Relaxed structures: F-43m SiC(100) on Cmce Ba2PdF6(100)

4 cells of SiC(100) on 1 of Ba2PdF6(100), with [01-1] along [001]; the film is strained by −0.2% and −0.2% in the plane and +0.2% along its normal. The learned potential PET-MAD placed the film on the substrate, for up to three pairs of terminations. DFT then relaxed up to 6 Å on each side of the interface, with the rest of the substrate held and the rest of the film rigid, and the same atoms of each slab alone.

The interface (12 Ba, 36 C, 36 F, 6 Pd and 36 Si atoms), relaxed in r2SCAN+rVV10:
126
Lattice="6.1398 0 0 0 6.141 0 0 0 60.48" pbc="T T F"
F 1.495 1.486 7.534
F 4.655 4.646 7.538
Ba 0.005 3.067 8.757
Ba 3.072 6.137 8.756
F 5.14 1 10.102
F 1.003 5.144 10.097
F 2.086 2.078 10.16
F 4.071 4.059 10.166
Pd 0.001 0 11.511
Pd 3.074 3.067 11.541
F 5.154 0.982 12.926
F 2.084 2.089 12.926
F 4.056 4.052 12.926
F 0.986 5.159 12.926
Ba 3.07 0 14.256
Ba 0 3.071 14.256
F 1.535 1.502 15.785
F 4.605 1.568 15.785
F 1.535 4.573 15.785
F 4.605 4.639 15.785
Ba 0 0 17.314
Ba 3.07 3.071 17.314
F 4.056 0.982 18.644
F 0.986 2.089 18.644
F 5.154 4.052 18.644
F 2.084 5.159 18.644
Pd 3.07 0 20.047
Pd 0 3.071 20.047
F 4.056 0.982 21.451
F 0.986 2.089 21.451
F 5.154 4.052 21.451
F 2.084 5.159 21.451
Ba 0 0 22.781
Ba 3.07 3.071 22.781
F 1.535 1.502 24.31
F 4.605 1.568 24.31
F 1.535 4.573 24.31
F 4.605 4.639 24.31
Ba 3.07 0 25.839
Ba 0 3.071 25.839
F 0.944 5.2 27.125
F 5.115 1.023 27.202
F 2.08 2.089 27.206
F 4.059 4.064 27.21
Pd 6.127 0.014 28.566
Pd 3.059 3.084 28.627
F 0.997 5.148 29.94
F 5.175 0.964 30.022
F 2.046 2.095 30.066
F 4.048 4.093 30.069
Ba 3.042 0.026 31.254
Ba 6.116 3.098 31.252
C 4.532 1.613 33.272
C 1.464 4.682 33.27
F 1.464 1.513 33.569
F 4.536 4.588 33.572
Si 4.546 0.305 34.44
Si 4.517 2.981 34.39
Si 1.476 3.375 34.44
Si 1.446 6.05 34.389
C 2.995 0.073 35.477
C 6.07 0.074 35.49
C 3 3.144 35.49
C 6.065 3.144 35.477
Si 2.988 1.609 36.575
Si 6.078 1.616 36.575
Si 3.007 4.686 36.575
Si 6.058 4.679 36.576
C 1.463 1.61 37.672
C 4.533 1.611 37.665
C 1.463 4.682 37.666
C 4.533 4.681 37.672
Si 1.463 0.072 38.755
Si 4.533 0.079 38.755
Si 1.464 3.149 38.754
Si 4.532 3.143 38.755
C 2.998 0.076 39.847
C 6.068 0.076 39.847
C 2.998 3.146 39.847
C 6.068 3.146 39.847
Si 2.998 1.611 40.937
Si 6.068 1.611 40.937
Si 2.998 4.681 40.937
Si 6.068 4.681 40.937
C 1.463 1.611 42.026
C 4.533 1.611 42.026
C 1.463 4.681 42.026
C 4.533 4.681 42.026
Si 1.463 0.076 43.116
Si 4.533 0.076 43.116
Si 1.463 3.146 43.116
Si 4.533 3.146 43.116
C 2.998 0.076 44.205
C 6.068 0.076 44.205
C 2.998 3.146 44.205
C 6.068 3.146 44.205
Si 2.998 1.611 45.295
Si 6.068 1.611 45.295
Si 2.998 4.681 45.295
Si 6.068 4.681 45.295
C 1.463 1.611 46.384
C 4.533 1.611 46.384
C 1.463 4.681 46.384
C 4.533 4.681 46.384
Si 1.462 0.076 47.464
Si 4.534 0.076 47.465
Si 1.464 3.147 47.465
Si 4.532 3.147 47.464
C 2.997 0.077 48.557
C 6.068 0.079 48.562
C 2.998 3.149 48.562
C 6.067 3.148 48.557
Si 2.998 1.603 49.636
Si 6.068 1.625 49.639
Si 2.998 4.695 49.639
Si 6.068 4.673 49.636
C 1.466 1.613 50.739
C 4.529 1.614 50.739
C 1.459 4.684 50.739
C 4.536 4.684 50.739
Si 1.198 0.08 51.792
Si 4.792 0.079 51.791
Si 1.722 3.15 51.791
Si 4.268 3.15 51.792
C 6.065 0.111 52.95
C 2.995 3.181 52.95

The strained slab of F-43m SiC(100) alone (36 C and 36 Si atoms), relaxed in r2SCAN+rVV10:
72
Lattice="6.1398 0 0 0 6.141 0 0 0 33.6" pbc="T T F"
C 4.071 1.608 7.042
C 1.001 4.679 7.042
Si 4.533 0.297 8.098
Si 4.533 2.919 8.097
Si 1.463 3.368 8.098
Si 1.463 5.99 8.097
C 2.999 0.039 9.172
C 6.069 0.107 9.171
C 6.068 3.11 9.172
C 2.999 3.178 9.172
Si 2.99 1.609 10.241
Si 6.06 4.679 10.241
Si 6.075 1.608 10.282
Si 3.005 4.679 10.282
C 4.525 1.609 11.348
C 1.455 4.679 11.348
C 1.469 1.609 11.356
C 4.539 4.679 11.356
Si 1.463 0.071 12.442
Si 4.532 0.076 12.441
Si 1.463 3.147 12.441
Si 4.532 3.142 12.442
C 2.997 0.074 13.532
C 6.067 0.074 13.532
C 2.997 3.144 13.532
C 6.067 3.144 13.532
Si 2.997 1.609 14.621
Si 6.067 1.609 14.621
Si 2.997 4.679 14.621
Si 6.067 4.679 14.621
C 1.462 1.609 15.71
C 4.532 1.609 15.71
C 1.462 4.679 15.71
C 4.532 4.679 15.71
Si 1.462 0.074 16.8
Si 4.532 0.074 16.8
Si 1.462 3.144 16.8
Si 4.532 3.144 16.8
C 2.997 0.074 17.889
C 6.067 0.074 17.889
C 2.997 3.144 17.889
C 6.067 3.144 17.889
Si 2.997 1.609 18.979
Si 6.067 1.609 18.979
Si 2.997 4.679 18.979
Si 6.067 4.679 18.979
C 1.462 1.609 20.068
C 4.532 1.609 20.068
C 1.462 4.679 20.068
C 4.532 4.679 20.068
Si 1.461 0.074 21.148
Si 4.533 0.074 21.149
Si 1.463 3.145 21.149
Si 4.531 3.145 21.148
C 2.997 0.075 22.241
C 6.067 0.076 22.246
C 2.997 3.147 22.246
C 6.066 3.146 22.241
Si 2.997 1.601 23.32
Si 6.068 1.623 23.323
Si 2.998 4.693 23.323
Si 6.067 4.671 23.32
C 1.466 1.611 24.423
C 4.528 1.611 24.423
C 1.458 4.682 24.423
C 4.535 4.681 24.423
Si 1.198 0.078 25.476
Si 4.791 0.077 25.475
Si 1.721 3.148 25.475
Si 4.267 3.148 25.476
C 6.064 0.109 26.634
C 2.995 3.179 26.634

The interface (12 Ba, 36 C, 36 F, 6 Pd and 36 Si atoms), relaxed in r2SCAN+rVV10:
126
Lattice="6.1398 0 0 0 6.141 0 0 0 60.48" pbc="T T F"
F 1.495 1.486 7.512
F 4.655 4.646 7.517
Ba 0.005 3.067 8.736
Ba 3.072 6.137 8.735
F 5.14 1 10.081
F 2.086 2.078 10.139
F 4.071 4.059 10.145
F 1.003 5.144 10.076
Pd 0.001 0 11.49
Pd 3.074 3.067 11.52
F 5.154 0.982 12.905
F 2.084 2.089 12.905
F 4.056 4.052 12.905
F 0.986 5.159 12.905
Ba 3.07 0 14.234
Ba 0 3.071 14.234
F 1.535 1.502 15.764
F 4.605 1.568 15.764
F 1.535 4.573 15.764
F 4.605 4.639 15.764
Ba 0 0 17.293
Ba 3.07 3.071 17.293
F 4.056 0.982 18.623
F 0.986 2.089 18.623
F 5.154 4.052 18.623
F 2.084 5.159 18.623
Pd 3.07 0 20.026
Pd 0 3.071 20.026
F 4.056 0.982 21.43
F 0.986 2.089 21.43
F 5.154 4.052 21.43
F 2.084 5.159 21.43
Ba 0 0 22.759
Ba 3.07 3.071 22.759
F 1.535 1.502 24.289
F 4.605 1.568 24.289
F 1.535 4.573 24.289
F 4.605 4.639 24.289
Ba 3.07 0 25.818
Ba 0 3.071 25.818
F 5.236 0.913 27.087
F 2.179 2.171 27.071
F 4.148 4.137 27.243
F 1.07 5.084 27.232
Pd 3.12 3.073 28.564
Pd 0.046 6.135 28.568
F 5.078 1.138 29.834
F 2.008 1.919 29.811
F 4.16 4.055 30.023
F 1.095 5.139 30.015
Ba 3.168 0.009 31.237
Ba 0.103 3.047 31.234
F 2.671 3.103 31.922
F 5.732 6.041 31.923
Si 3.413 3.071 33.383
Si 0.339 6.086 33.382
C 0.602 1.532 33.998
C 3.673 1.484 34
C 0.614 4.517 34.03
C 3.683 4.641 34.029
Si 2.117 1.488 35.096
Si 5.187 1.528 35.096
Si 2.124 4.6 35.116
Si 5.194 4.557 35.116
C 2.129 3.039 36.205
C 5.217 3.038 36.22
C 2.147 6.119 36.22
C 5.199 6.117 36.205
Si 0.606 3.041 37.305
Si 3.666 3.039 37.299
Si 0.596 6.117 37.298
Si 3.676 6.115 37.304
C 0.602 1.506 38.394
C 3.672 1.508 38.394
C 0.602 4.581 38.39
C 3.672 4.575 38.39
Si 2.137 1.508 39.481
Si 5.207 1.508 39.481
Si 2.137 4.578 39.481
Si 5.207 4.578 39.481
C 2.137 3.043 40.571
C 5.207 3.043 40.571
C 2.137 6.113 40.571
C 5.207 6.113 40.571
Si 0.602 3.043 41.66
Si 3.672 3.043 41.66
Si 0.602 6.113 41.66
Si 3.672 6.113 41.66
C 0.602 1.508 42.75
C 3.672 1.508 42.75
C 0.602 4.578 42.75
C 3.672 4.578 42.75
Si 2.137 1.508 43.839
Si 5.207 1.508 43.839
Si 2.137 4.578 43.839
Si 5.207 4.578 43.839
C 2.137 3.043 44.929
C 5.207 3.043 44.929
C 2.137 6.113 44.929
C 5.207 6.113 44.929
Si 0.602 3.043 46.018
Si 3.672 3.043 46.018
Si 0.602 6.113 46.018
Si 3.672 6.113 46.018
C 0.589 1.507 47.105
C 3.689 1.507 47.106
C 0.619 4.577 47.106
C 3.659 4.578 47.105
Si 2.139 1.507 48.156
Si 5.209 1.507 48.226
Si 2.139 4.578 48.226
Si 5.208 4.577 48.156
C 2.14 0.053 49.29
C 2.14 2.961 49.288
C 5.21 3.124 49.29
C 5.21 6.032 49.288
Si 0.607 3.042 50.396
Si 3.675 3.04 50.395
Si 0.605 6.111 50.395
Si 3.677 6.112 50.396
C 4.341 1.507 51.338
C 6.081 1.506 51.334
C 1.271 4.577 51.338
C 3.011 4.576 51.334
Si 5.218 1.497 52.978
Si 2.148 4.567 52.978

The strained slab of F-43m SiC(100) alone (36 C and 36 Si atoms), relaxed in r2SCAN+rVV10:
72
Lattice="6.1398 0 0 0 6.141 0 0 0 33.6" pbc="T T F"
Si 3.665 3.036 6.548
Si 0.595 6.106 6.548
C 0.596 0.799 8.214
C 3.666 2.202 8.214
C 3.666 3.869 8.214
C 0.596 5.272 8.214
Si 2.131 1.5 9.145
Si 5.201 1.5 9.145
Si 2.131 4.571 9.145
Si 5.201 4.571 9.144
C 2.045 3.035 10.256
C 5.287 3.035 10.256
C 2.217 6.106 10.256
C 5.114 6.106 10.256
Si 3.666 3.035 11.311
Si 0.596 6.106 11.311
Si 0.596 3.036 11.391
Si 3.666 6.106 11.391
C 0.597 1.485 12.442
C 3.667 1.515 12.442
C 0.597 4.587 12.441
C 3.667 4.555 12.441
Si 2.132 1.5 13.532
Si 5.202 1.5 13.532
Si 2.132 4.571 13.532
Si 5.202 4.571 13.532
C 2.132 3.036 14.621
C 5.202 3.036 14.621
C 2.132 6.106 14.621
C 5.202 6.106 14.621
Si 0.597 3.036 15.711
Si 3.667 3.036 15.711
Si 0.597 6.106 15.711
Si 3.667 6.106 15.711
C 0.597 1.5 16.8
C 3.667 1.5 16.8
C 0.597 4.571 16.8
C 3.667 4.571 16.8
Si 2.132 1.5 17.89
Si 5.202 1.5 17.89
Si 2.132 4.571 17.89
Si 5.202 4.571 17.89
C 2.132 3.036 18.979
C 5.202 3.036 18.979
C 2.132 6.106 18.979
C 5.202 6.106 18.979
Si 0.597 3.036 20.069
Si 3.667 3.036 20.069
Si 0.597 6.106 20.069
Si 3.667 6.106 20.069
C 0.584 1.5 21.155
C 3.683 1.5 21.156
C 0.613 4.57 21.156
C 3.654 4.571 21.155
Si 2.133 1.5 22.206
Si 5.203 4.57 22.206
Si 5.204 1.5 22.277
Si 2.134 4.571 22.277
C 2.135 0.046 23.34
C 2.135 2.954 23.338
C 5.205 3.117 23.34
C 5.205 6.024 23.338
Si 0.601 3.034 24.446
Si 3.669 3.033 24.446
Si 0.6 6.104 24.446
Si 3.671 6.105 24.446
C 4.335 1.5 25.389
C 6.075 1.499 25.385
C 1.265 4.57 25.389
C 3.006 4.569 25.385
Si 5.212 1.49 27.029
Si 2.143 4.56 27.029
